Relaxed structures: amorphous Ge48Sb20Te32

A learned potential made each cell by melting and quenching, and DFT then relaxed it at 0 K.

A cell of the glass, with its volume free (Ge48Sb20Te32), relaxed in r2SCAN+rVV10:
100
Lattice="14.3092 0 0 0 14.3092 0 0 0 14.3092" pbc="T T T"
Sb 12.616 10.195 0.041
Te 6.765 14.145 0.448
Sb 4.596 3.426 0.796
Te 13.459 3.857 0.778
Te 12.426 7.434 0.788
Ge 7.53 2.365 1.111
Te 10.227 1.646 1.238
Te 7.932 8.613 1.371
Te 4.295 11.426 1.397
Ge 0.773 1.912 1.476
Sb 2.179 7.225 1.816
Ge 13.234 0.29 2.126
Ge 4.761 8.11 2.095
Te 9.96 11.697 2.151
Te 5.856 5.555 2.268
Ge 10.357 7.813 2.303
Ge 13.967 10.635 2.294
Sb 0.975 12.868 2.483
Sb 4.587 13.741 3.056
Ge 8.501 14.148 3.176
Te 2.659 2.762 3.276
Ge 11.499 3.502 3.462
Ge 0.803 8.846 3.5
Te 9.682 5.548 3.57
Ge 12.03 11.287 3.684
Te 7.122 2.138 3.772
Ge 1.97 5.272 3.878
Ge 11.191 9.005 4.282
Te 6.679 12.313 4.298
Ge 2.667 12.489 4.527
Sb 13.651 5.017 4.627
Te 4.735 8.722 4.711
Ge 13.321 7.677 4.784
Ge 2.481 10.002 4.996
Sb 13.865 0.819 5.075
Ge 12.104 13.14 5.342
Ge 9.901 14.204 5.276
Te 8.741 9.331 5.418
Sb 5.695 4.621 5.832
Te 10.303 2.476 5.887
Ge 7.488 6.775 6.17
Sb 3.115 5.842 6.302
Ge 1.543 13.837 6.277
Ge 5.371 1.718 6.468
Ge 6.37 13.654 6.563
Ge 9.831 5.981 6.893
Ge 13.856 8.33 7.053
Ge 2.945 1.37 7.197
Ge 13.929 4.332 7.21
Ge 1.517 9.803 7.289
Sb 12.651 1.994 7.548
Ge 2.026 3.705 7.501
Ge 12.482 12.076 7.504
Sb 8.825 13.221 7.538
Ge 9.897 8.421 7.635
Ge 11.971 9.71 7.697
Te 4.999 11.635 7.686
Ge 0.62 12.106 7.789
Te 6.201 7.855 8.256
Ge 13.768 6.4 8.593
Sb 6.029 4.854 8.847
Te 6.171 1.819 9.05
Ge 8.716 1.059 9.107
Ge 8.25 9.296 9.299
Ge 10.538 2.841 9.36
Te 8.909 5.051 9.441
Sb 2.618 9.138 9.634
Te 2.889 0.778 9.731
Ge 7.183 11.675 9.675
Ge 3.271 12.397 9.67
Sb 11.871 13.322 9.819
Ge 1.49 6.667 9.997
Ge 12.411 9.318 10.039
Sb 2.635 4.21 10.087
Sb 0.422 12.763 10.406
Sb 11.968 6.733 10.599
Ge 0.32 10.141 10.696
Te 0.12 3.204 11.101
Te 10.826 11.07 11.181
Te 8.434 13.987 11.361
Te 8.495 8.035 11.666
Te 10.881 2.543 11.98
Ge 14.255 6.916 11.993
Te 6.196 10.166 11.989
Te 4.652 12.591 11.997
Ge 8.718 4.003 12.225
Ge 6.044 0.693 12.261
Te 5.998 3.931 12.338
Te 3.976 6.941 12.62
Ge 0.31 9.166 12.9
Ge 0.509 4.823 13.118
Ge 8.602 10.21 13.347
Te 2.43 1.171 13.815
Te 12.98 13.705 13.772
Sb 2.708 9.177 13.9
Ge 2.725 5.261 14.196
Te 9.44 5.37 14.224
Ge 6.945 6.464 14.181
Sb 2.207 12.625 14.196
Sb 10.176 13.481 14.167

A cell of the glass, with its volume free (Ge48Sb20Te32), relaxed in r2SCAN+rVV10:
100
Lattice="14.2642 0 0 0 14.2642 0 0 0 14.2642" pbc="T T T"
Sb 7.861 4.397 0.23
Te 0.299 10.726 0.2
Sb 5.893 8.423 0.402
Sb 8.697 7.676 0.493
Ge 4.318 6.263 0.638
Ge 10.513 2.582 0.787
Ge 12.052 13 0.984
Te 13.169 3.383 1.137
Ge 2.248 9.122 1.112
Ge 5.452 0.178 1.312
Ge 9.763 9.952 1.461
Ge 3.546 1.684 2.036
Sb 3.621 11.273 2.134
Ge 12.608 7.152 2.168
Te 10.502 0.344 2.297
Sb 10.779 5.202 2.543
Ge 0.645 6.055 2.45
Sb 1.438 0.109 2.555
Ge 5.791 9.85 2.59
Ge 7.014 4.868 2.774
Ge 7.905 11.067 2.825
Sb 13.519 11.598 2.782
Ge 4.642 5.431 2.897
Ge 11.764 9.483 2.91
Ge 14.203 2.262 3.274
Te 6.921 13.48 3.289
Sb 8.609 6.882 3.405
Te 1.594 8.18 3.731
Te 7.354 2.49 3.804
Ge 3.6 3.427 3.773
Ge 1.251 4.168 4.144
Ge 3.872 7.067 4.587
Ge 5.428 8.892 4.788
Ge 2.844 13.235 4.891
Sb 12.347 1.858 5.129
Ge 11.275 4.344 5.054
Ge 8.691 10.535 5.13
Ge 11.07 9.999 5.261
Ge 7.712 8.312 5.448
Ge 5.266 2.691 5.451
Te 12.681 6.599 5.619
Te 1.394 11.077 5.553
Te 11.882 12.512 5.596
Te 1.527 0.855 6.282
Ge 9.653 1.347 6.386
Te 6.155 4.896 6.645
Sb 4.83 10.751 6.566
Ge 4.687 0.479 6.663
Sb 0.724 4.987 6.72
Te 9.465 4.086 6.909
Ge 7.41 11.523 7.006
Sb 3.744 6.244 7.137
Ge 11.358 8.397 7.221
Ge 13.859 11.895 7.273
Te 7.353 14.15 7.355
Te 13.194 2.976 7.648
Te 8.021 7.893 8.058
Te 1.432 8.423 8.304
Ge 13.321 9.599 8.339
Ge 0.332 14.053 8.53
Te 11.085 0.711 8.647
Sb 5.109 8.549 8.582
Ge 2.42 3.355 8.772
Te 4.758 1.883 9.031
Te 2.612 12.538 9.025
Ge 7.437 10.444 9.306
Sb 11.545 6.538 9.628
Te 9.929 11.588 9.583
Te 7.588 4.423 10.287
Te 13.693 4.948 10.484
Te 3.357 5.279 10.509
Ge 9.5 1.649 10.561
Ge 1.22 6.947 10.623
Te 6.106 12.915 10.553
Ge 3.248 0.319 10.69
Te 1.155 1.939 10.716
Ge 12.65 8.856 10.667
Ge 6.131 6.625 11.03
Ge 8.636 13.537 10.998
Te 13.119 12.783 11.211
Sb 1.682 11.176 11.412
Sb 9.836 5.472 11.727
Te 8.619 8.042 11.73
Ge 11.386 10.754 11.655
Te 3.803 9.385 12.052
Sb 4.609 2.859 12.39
Te 11.442 1.938 12.51
Ge 0.057 8.467 12.546
Sb 6.202 10.901 12.713
Ge 2.766 13.244 12.823
Ge 5.67 5.208 13.15
Ge 13.103 0.007 13.389
Te 8.587 12.888 13.565
Te 12.288 7.063 13.774
Te 6.87 1.689 13.861
Ge 10.665 11.388 13.966
Ge 1.219 0.483 14.065
Sb 2.403 2.9 14.204
Ge 4.621 12.481 14.245
Sb 1.752 6.578 14.253

A cell of the glass, with its volume free (Ge48Sb20Te32), relaxed in r2SCAN+rVV10:
100
Lattice="14.3859 0 0 0 14.3859 0 0 0 14.3859" pbc="T T T"
Ge 0.671 3.476 0.321
Sb 3.847 8.691 0.334
Ge 13.893 0.018 0.371
Te 8.424 8.46 0.4
Ge 6.114 7.294 0.609
Te 10.263 12.995 0.615
Ge 5.196 1.901 0.892
Sb 3.492 14.213 0.896
Te 8.22 4.183 1.277
Sb 0.631 10.781 1.499
Ge 4.222 4.037 1.614
Ge 7.545 1.639 1.698
Te 5.023 10.788 1.681
Te 11.345 2.425 2.057
Ge 7.734 10.614 2.132
Ge 6.145 5.484 2.276
Te 0.715 7.178 2.307
Ge 13.847 3.19 2.473
Ge 14.345 13.189 2.463
Sb 11.05 6.259 2.59
Ge 2.118 14.229 3.208
Te 11.244 8.978 3.271
Ge 13.824 9.225 3.326
Ge 13.491 5.482 3.385
Ge 9.737 12.616 3.547
Te 6.201 13.54 3.544
Ge 8.507 0.49 3.788
Te 2.745 4.014 3.757
Ge 1.141 1.977 3.852
Sb 12.369 13.446 4.215
Te 7.363 9.166 4.394
Te 2.676 10.553 4.649
Ge 6.489 6.003 4.723
Te 5.97 3.202 4.933
Te 9.918 5.042 4.913
Te 4.059 6.897 5.156
Ge 2.901 13.11 5.313
Ge 0.27 10.056 5.52
Te 12.234 1.836 5.611
Te 13.961 5.906 5.907
Ge 5.329 12.831 5.922
Sb 8.298 2.092 6.056
Ge 13.669 12.221 6.212
Ge 8.382 7.08 6.291
Sb 8.932 12.479 6.417
Sb 0.523 2.065 6.455
Ge 11.991 4.316 6.539
Ge 4.006 4.111 6.792
Te 10.471 10.094 6.95
Ge 6.547 10.801 6.918
Ge 4.536 8.75 7.028
Sb 1.216 13.752 7.301
Sb 6.336 0.423 7.48
Ge 0.476 8.79 7.624
Ge 12.146 11.874 8.119
Te 4.028 1.748 8.323
Ge 2.546 7.628 8.252
Sb 10.628 14.06 8.276
Ge 9.163 5.688 8.634
Te 6.362 7.458 8.612
Te 1.774 4.997 8.718
Ge 5.44 4.987 8.714
Sb 12.505 8.224 8.717
Te 1.88 10.713 8.856
Te 11.392 4.254 9.128
Sb 8.808 9.772 9.312
Te 5.555 11.717 9.431
Te 7.556 3.63 9.528
Ge 7.079 13.76 9.912
Ge 12.591 10.492 10.162
Ge 3.747 5.176 10.493
Ge 9.256 7.352 10.529
Ge 14.184 2.231 10.633
Sb 13.336 6.202 10.637
Ge 9.534 13.43 10.619
Ge 3.038 7.578 10.734
Sb 3.067 13.811 10.735
Te 13.144 14.018 10.811
Ge 0.578 10.436 11.112
Sb 10.265 10.939 11.527
Ge 5.515 0.206 11.655
Ge 1.89 1.595 11.796
Ge 7.512 8.549 12.036
Te 4.415 9.495 12.012
Sb 10.013 1.292 12.178
Ge 3.447 3.479 12.213
Te 0.87 7.969 12.194
Te 11.165 6.999 12.272
Te 6.111 6.201 12.539
Sb 7.827 3.901 12.556
Te 13.229 3.628 12.816
Sb 2.14 11.937 12.804
Ge 5.572 2.39 12.865
Ge 14.032 12.794 13.003
Te 6.631 12.906 13.338
Te 12.903 10.579 14.005
Ge 8.403 0.274 14.138
Sb 2.645 5.177 14.142
Ge 1.506 1.259 14.177
Ge 11.641 0.846 14.362

A cell of the glass, with its volume free (Ge48Sb20Te32), relaxed in r2SCAN+rVV10:
100
Lattice="14.3403 0 0 0 14.3403 0 0 0 14.3403" pbc="T T T"
Sb 12.985 0.613 0.094
Ge 0.48 13.093 0.44
Te 10.42 2.914 0.598
Te 12.778 5.859 0.646
Ge 3.678 1.7 0.921
Sb 9.058 13.023 1.21
Ge 11.01 11.079 1.305
Ge 2.802 10.24 1.369
Sb 0.399 8.932 1.543
Ge 6.871 9.894 1.668
Ge 13.52 11.376 1.673
Ge 2.325 14.124 1.792
Te 4.648 8.35 1.896
Te 8.982 6.628 1.96
Sb 6.15 12.469 2.034
Ge 0.439 3.644 2.14
Te 2.689 5.137 2.084
Sb 6.842 4.145 2.595
Te 5.555 1.581 2.898
Ge 9.156 2.83 2.859
Ge 11.413 5.948 2.853
Sb 12.683 0.778 3.066
Te 3.347 12.068 3.248
Ge 10.459 9.914 3.383
Sb 9.687 0.265 3.48
Te 1.33 1.399 3.66
Ge 13.177 12.558 3.821
Ge 12.023 8.105 3.891
Sb 8.03 9.045 3.955
Sb 0.231 8.829 4.437
Sb 10.975 3.891 4.516
Te 0.538 6.014 4.744
Te 7.112 11.541 4.995
Ge 11.23 11.544 5.001
Ge 4.059 2.43 5.192
Te 4.898 6.082 5.164
Te 0.862 12.531 5.46
Ge 9.271 12.898 5.614
Sb 8.976 5.455 5.929
Te 4.709 14.217 5.88
Sb 11.888 0.709 6.289
Te 11.046 7.615 6.306
Te 3.594 9.596 6.283
Te 6.225 3.953 6.408
Te 14.013 2.459 6.8
Ge 13.369 6.345 6.821
Te 7.846 1.275 6.871
Te 12.168 10.652 7.249
Ge 4.408 7.375 7.373
Sb 13.481 13.098 7.777
Ge 10.131 1.897 7.941
Ge 10.221 4.309 8.033
Ge 12.711 4.348 8.048
Te 2.667 3.46 8.093
Ge 8.857 13.399 8.103
Te 6.898 7.635 8.255
Te 0.277 8.002 8.398
Ge 4.93 0.039 8.497
Ge 2.138 10.527 8.459
Te 6.458 12.097 8.476
Te 2.513 13.348 8.811
Ge 3.031 5.893 9.082
Ge 5.042 2.508 9.287
Ge 10.123 11.039 9.856
Te 3.623 9.15 10.305
Ge 13.313 4.785 10.357
Ge 13.027 7.271 10.412
Te 10.524 8.249 10.352
Ge 6.287 8.904 10.448
Ge 12.668 13.011 10.447
Sb 10.327 0.976 10.457
Sb 9.108 4.636 10.628
Ge 7.616 10.992 10.58
Sb 7.648 2.106 10.725
Te 5.009 5.303 10.837
Te 13.979 0.994 10.903
Ge 1.374 5.349 11.004
Ge 2.015 0.002 11.198
Te 0.02 11.002 11.189
Ge 3.812 1.675 11.381
Sb 11.467 3.453 11.81
Ge 3.127 3.936 12.183
Te 0.497 7.483 12.35
Te 10.761 12.305 12.311
Ge 6.814 7.84 12.658
Ge 1.588 12.411 12.692
Ge 7.68 12.128 12.812
Ge 8.175 5.779 13.016
Sb 3.665 10.836 13.195
Ge 5.011 0.783 13.336
Ge 7.214 1.848 13.374
Sb 4.29 7.358 13.434
Sb 10.623 9.514 13.534
Ge 9.416 0.691 13.704
Ge 7.923 9.767 13.744
Ge 5.411 12.751 13.751
Ge 10.369 6.79 13.997
Te 0.742 2.505 14.08
Ge 6.672 4.11 14.245
Ge 4.193 4.78 14.275

A cell of the glass, with its volume free (Ge48Sb20Te32), relaxed in r2SCAN+rVV10:
100
Lattice="14.2762 0 0 0 14.2762 0 0 0 14.2762" pbc="T T T"
Ge 5.269 0.194 0.108
Ge 9.031 1.364 0.153
Te 7.401 3.413 0.318
Sb 4.325 11.995 0.444
Ge 3.235 1.607 0.879
Sb 8.555 7.26 1.045
Ge 11.988 3.959 1.152
Te 12 8.397 1.221
Ge 13.218 0.415 1.28
Sb 0.978 6.611 1.264
Ge 11.029 1.698 1.545
Te 5.795 6.43 1.479
Te 7.487 13.898 1.513
Sb 14.164 10.572 1.661
Te 0.22 2.796 1.883
Te 1.308 13.239 1.99
Ge 9.957 10.044 2.127
Sb 11.781 12.141 2.371
Ge 6.879 4.475 3.02
Ge 13.256 6.81 3.022
Te 4.783 2.67 3.18
Te 2.944 9.836 3.224
Te 6.822 9.719 3.273
Ge 11.666 4.927 3.465
Te 2.548 5.797 3.489
Ge 10.42 0.43 3.597
Sb 9.31 6.28 3.622
Ge 6.476 0.679 3.915
Ge 4.855 7.685 3.885
Sb 4.754 11.939 3.962
Sb 2.597 14.246 4.248
Te 10.464 8.908 4.511
Te 12.775 0.976 4.812
Te 8.649 2.249 4.773
Ge 0.746 7.211 4.867
Te 8.836 12.571 5.206
Ge 12.957 12.632 5.196
Ge 7.973 9.148 5.502
Te 5.825 5.256 5.633
Ge 1.886 9.335 5.674
Ge 12.098 4.47 6.023
Te 1.613 3.347 6.228
Te 1.232 12.68 6.207
Ge 7.645 6.878 6.52
Ge 0.134 5.498 6.569
Ge 8.611 0.43 6.71
Te 4.29 8.482 6.709
Te 10.343 6.297 6.919
Sb 4.748 11.342 6.886
Te 4.726 0.453 7.036
Sb 7.643 11.057 7.388
Te 13.45 9.306 7.509
Ge 11.872 12.651 7.464
Ge 11.988 2.654 7.835
Ge 10.698 0.511 7.974
Sb 10.805 10.25 8.126
Ge 0.198 2.389 8.22
Ge 1.064 0.109 8.304
Ge 6.927 0.405 8.545
Te 7.022 3.092 8.771
Te 7.039 7.925 8.915
Ge 0.482 5.886 9.01
Ge 3.337 14.169 9.188
Ge 0.899 10.488 9.302
Ge 11.006 6.142 9.445
Sb 13.677 12.757 9.463
Ge 4.72 5.421 9.692
Te 2.644 7.403 9.65
Ge 13.023 7.447 9.786
Ge 11.113 3.726 9.927
Sb 3.763 11.655 10.173
Ge 0.77 3.739 10.252
Ge 9.066 7.248 10.44
Sb 9.903 13.907 10.415
Ge 8.745 3.394 10.69
Sb 6.514 12.45 10.805
Sb 11.233 10.917 10.914
Ge 3.955 1.424 11.007
Ge 3.209 3.787 11.033
Sb 12.58 0.534 11.198
Sb 13.856 9.5 11.505
Ge 5.134 8.959 11.621
Ge 8.271 5.485 11.909
Ge 8.459 1.306 11.993
Sb 12.934 3.617 11.987
Ge 6.062 0.49 12.056
Te 5.742 6.159 12.154
Te 9.473 9.142 12.175
Te 12.332 6.357 12.347
Sb 1.319 7.237 12.278
Te 1.979 0.591 12.578
Ge 2.579 12.243 12.698
Te 6.489 10.788 13.274
Ge 0.288 11.405 13.359
Ge 13.047 13.401 13.387
Te 3.295 8.793 13.557
Te 3.446 4.02 13.778
Ge 0.743 4.348 14.036
Ge 9.512 5.031 14.037
Te 10.709 12.42 13.997

A cell of the glass, with its volume free (Ge48Sb20Te32), relaxed in r2SCAN+rVV10:
100
Lattice="14.4061 0 0 0 14.4061 0 0 0 14.4061" pbc="T T T"
Te 4.699 3.111 0.106
Ge 0.767 9.176 0.194
Ge 4.651 10.743 0.235
Te 9.759 5.433 0.309
Ge 3.429 5.427 0.397
Ge 14.393 6.795 0.394
Ge 13.073 10.623 0.415
Sb 11.814 7.431 0.515
Ge 0.585 2.946 1.111
Te 11.322 0.338 1.281
Ge 5.239 6.846 1.287
Ge 8.767 11.338 1.281
Ge 1.305 5.215 1.69
Te 6.281 12.15 1.835
Ge 0.105 14.063 1.798
Te 2.938 14.234 1.815
Ge 6.855 4.978 1.988
Te 2.667 10.314 1.979
Te 8.275 2.336 2.58
Te 8.628 9.078 2.617
Ge 10.212 12.755 2.644
Ge 12.143 11.111 2.704
Ge 4.348 8.441 2.966
Ge 10.709 1.946 3.419
Ge 6.28 9.962 3.439
Te 4.621 4.138 3.455
Te 11.649 4.414 3.553
Te 0.047 1.995 3.661
Te 14.29 12.206 3.767
Te 0.155 8.314 3.869
Ge 2.741 1.556 3.969
Sb 11.77 8.78 4.071
Sb 1.167 5.713 4.334
Te 7.659 6.31 4.275
Ge 8.962 13.314 4.742
Sb 6.379 14.325 4.824
Sb 7.238 2.66 5.291
Ge 5.328 5.785 5.342
Ge 13.608 4.126 5.45
Ge 10.639 0.534 5.488
Te 3.776 7.917 5.476
Te 2.656 13.976 5.804
Te 6.159 10.811 5.867
Ge 8.849 11.076 5.943
Sb 10.366 6.193 5.996
Sb 13.259 14.291 6.057
Sb 11.911 10.771 6.371
Te 8.384 8.095 7.183
Sb 9.209 1.893 7.311
Te 12.863 6.176 7.514
Te 14.252 9.611 7.476
Ge 5.325 4.717 7.589
Sb 6.504 0.151 7.671
Sb 0.756 12.216 7.743
Ge 2.676 1.169 7.946
Ge 9.364 4.505 7.867
Ge 4.895 2.291 7.955
Sb 0.62 2.919 8.147
Te 8.919 12.403 8.344
Te 12.647 1.452 8.424
Te 2.935 5.497 8.467
Te 3.231 10.781 8.671
Ge 10.837 10.627 8.868
Ge 4.891 12.821 9.15
Sb 7.233 5.779 9.174
Sb 5.277 8.305 9.336
Ge 9.404 8.722 9.492
Sb 11.402 4.62 9.659
Ge 3.428 0.199 10.194
Ge 7 11.902 10.261
Te 14.229 12.782 10.374
Sb 5.103 2.271 10.619
Ge 7.294 9.483 10.552
Ge 3.124 4.094 10.719
Ge 0.942 2.943 10.825
Ge 10.36 6.848 10.82
Ge 11.86 11.801 10.842
Te 14.19 8.087 11.01
Te 9.149 2.851 11.2
Te 10.614 14.038 11.36
Ge 13.455 4.196 11.825
Sb 3.873 8.247 11.854
Sb 7.036 4.535 11.96
Sb 1.474 0.616 12.051
Ge 8.373 12.899 12.105
Sb 1.711 10.33 12.186
Ge 11.87 8.085 12.299
Ge 2.924 5.857 12.428
Ge 0.482 6.076 12.537
Ge 8.691 6.553 12.611
Te 4.063 12.233 12.68
Ge 7.726 8.848 12.873
Ge 11.51 10.432 12.869
Ge 9.11 10.845 13.344
Te 7.188 0.199 13.676
Ge 5.535 8.56 13.923
Te 0.072 12.616 13.902
Ge 9.211 2.006 13.985
Te 12.852 2.894 14.051
Ge 2.493 1.713 14.397
